Relaxed crystal structures

Pt3B2 (R-3c), no spin, relaxed in r2SCAN:
{"group": "R-3c", "cell": {"a": 5.91, "c": 12.184}, "sites": [["B", "12c", 0, 0, 0.349], ["Pt", "18e", 0.3245, 0, 0.25]]}

Re2Pt (Cmcm), relaxed in r2SCAN:
{"group": "Cmcm", "cell": {"a": 8.337, "b": 4.831, "c": 4.375}, "sites": [["Pt", "4c", 0, 0.3344, 0.25], ["Re", "8g", 0.3296, 0.3402, 0.25]]}

WRePt (Ama2), relaxed in r2SCAN:
{"group": "Ama2", "cell": {"a": 4.37, "b": 4.884, "c": 8.525}, "sites": [["Pt", "4b", 0.25, 0.3343, 0], ["W", "4b", 0.25, 0.3312, 0.3255], ["Re", "4b", 0.25, 0.3397, 0.6701]]}

WOsPt (Ama2), relaxed in r2SCAN:
{"group": "Ama2", "cell": {"a": 4.393, "b": 4.861, "c": 8.369}, "sites": [["Pt", "4b", 0.25, 0.3331, 0], ["W", "4b", 0.25, 0.3293, 0.3247], ["Os", "4b", 0.25, 0.3425, 0.665]]}

Os2Pt (R-3m), relaxed in r2SCAN:
{"group": "R-3m", "cell": {"a": 2.75, "c": 39.66}, "sites": [["Os", "6c", 0, 0, 0.0863], ["Os", "6c", 0, 0, 0.1938], ["Pt", "6c", 0, 0, 0.3035]]}

Ir2Pt (P-3m1), relaxed in r2SCAN:
{"group": "P-3m1", "cell": {"a": 2.736, "c": 13.477}, "sites": [["Pt", "2d", "1/3", "2/3", 0.0874], ["Ir", "2c", 0, 0, 0.2565], ["Ir", "2d", "1/3", "2/3", 0.5823]]}

Os2Pt (R-3m), relaxed in r2SCAN:
{"group": "R-3m", "cell": {"a": 2.749, "c": 79.371}, "sites": [["Pt", "6c", 0, 0, 0.0442], ["Os", "6c", 0, 0, 0.0987], ["Os", "6c", 0, 0, 0.1532], ["Os", "6c", 0, 0, 0.2074], ["Os", "6c", 0, 0, 0.2611], ["Pt", "6c", 0, 0, 0.3481]]}

Os2Pt (P-3m1), relaxed in r2SCAN:
{"group": "P-3m1", "cell": {"a": 2.749, "c": 19.852}, "sites": [["Pt", "1a", 0, 0, 0], ["Pt", "2d", "1/3", "2/3", 0.1185], ["Os", "2d", "1/3", "2/3", 0.7687], ["Os", "2d", "1/3", "2/3", 0.3369], ["Os", "2d", "1/3", "2/3", 0.555]]}
